Relaxed crystal structures

CuAsTe (Pbcn), relaxed in r2SCAN:
{"group": "Pbcn", "cell": {"a": 12.358, "b": 7.074, "c": 20.381}, "sites": [["Cu", "8d", 0.1626, 0.1861, 0.1447], ["Cu", "8d", 0.1643, 0.5124, 0.311], ["Cu", "8d", 0.1654, 0.1592, 0.4766], ["As", "8d", 0.0171, -0.0046, 0.6856], ["As", "8d", 0.0182, 0.323, 0.8561], ["As", "8d", 0.0187, 0.3305, 0.5192], ["Te", "8d", 0.1629, 0.1725, 0.352], ["Te", "8d", 0.1637, 0.4733, 0.6857], ["Te", "8d", 0.1639, 0.1765, 0.0201]]}

CuAsS (Pbcn), relaxed in r2SCAN:
{"group": "Pbcn", "cell": {"a": 11.37, "b": 6.552, "c": 18.606}, "sites": [["Cu", "8d", 0.1736, 0.1957, 0.1351], ["Cu", "8d", 0.1739, 0.4625, 0.3009], ["Cu", "8d", 0.1757, 0.1296, 0.4676], ["As", "8d", 0.0124, -0.0075, 0.6826], ["As", "8d", 0.0133, 0.3584, 0.8514], ["As", "8d", 0.0147, 0.3159, 0.5158], ["S", "8d", 0.1675, 0.1361, 0.3448], ["S", "8d", 0.1678, 0.4772, 0.6787], ["S", "8d", 0.1673, 0.1956, 0.0121]]}

AgAsSe (Pbcn), relaxed in r2SCAN:
{"group": "Pbcn", "cell": {"a": 12.499, "b": 7.316, "c": 19.997}, "sites": [["Ag", "8d", 0.1493, 0.1805, 0.1463], ["Ag", "8d", 0.1538, 0.4067, 0.2989], ["Ag", "8d", 0.1668, 0.1314, 0.4698], ["As", "8d", 0.0081, 0.0551, 0.6855], ["As", "8d", 0.0147, 0.3734, 0.8574], ["As", "8d", 0.0136, 0.3345, 0.5171], ["Se", "8d", 0.162, 0.0727, 0.3389], ["Se", "8d", 0.1588, 0.4662, 0.6764], ["Se", "8d", 0.1555, 0.2113, 0.0132]]}

CuSbSe (Pbcn), relaxed in r2SCAN:
{"group": "Pbcn", "cell": {"a": 12.341, "b": 7.136, "c": 20.279}, "sites": [["Cu", "8d", 0.1792, 0.1988, 0.1328], ["Cu", "8d", 0.1802, 0.4616, 0.3], ["Cu", "8d", 0.1808, 0.1293, 0.4674], ["Sb", "8d", 0.015, -0.0266, 0.6799], ["Sb", "8d", 0.0155, 0.365, 0.8468], ["Sb", "8d", 0.0176, 0.3062, 0.5148], ["Se", "8d", 0.1789, 0.1513, 0.3485], ["Se", "8d", 0.1794, 0.4916, 0.6805], ["Se", "8d", 0.177, 0.1825, 0.0139]]}

CuSbTe (Pbcn), relaxed in r2SCAN:
{"group": "Pbcn", "cell": {"a": 12.918, "b": 7.461, "c": 21.242}, "sites": [["Cu", "8d", 0.1755, 0.1884, 0.1389], ["Cu", "8d", 0.1762, 0.4833, 0.3059], ["Cu", "8d", 0.1767, 0.1453, 0.4724], ["Sb", "8d", 0.0202, -0.0166, 0.6826], ["Sb", "8d", 0.0213, 0.3505, 0.8507], ["Sb", "8d", 0.0216, 0.3158, 0.5164], ["Te", "8d", 0.1731, 0.1656, 0.3523], ["Te", "8d", 0.1734, 0.4941, 0.6848], ["Te", "8d", 0.1731, 0.1713, 0.0187]]}
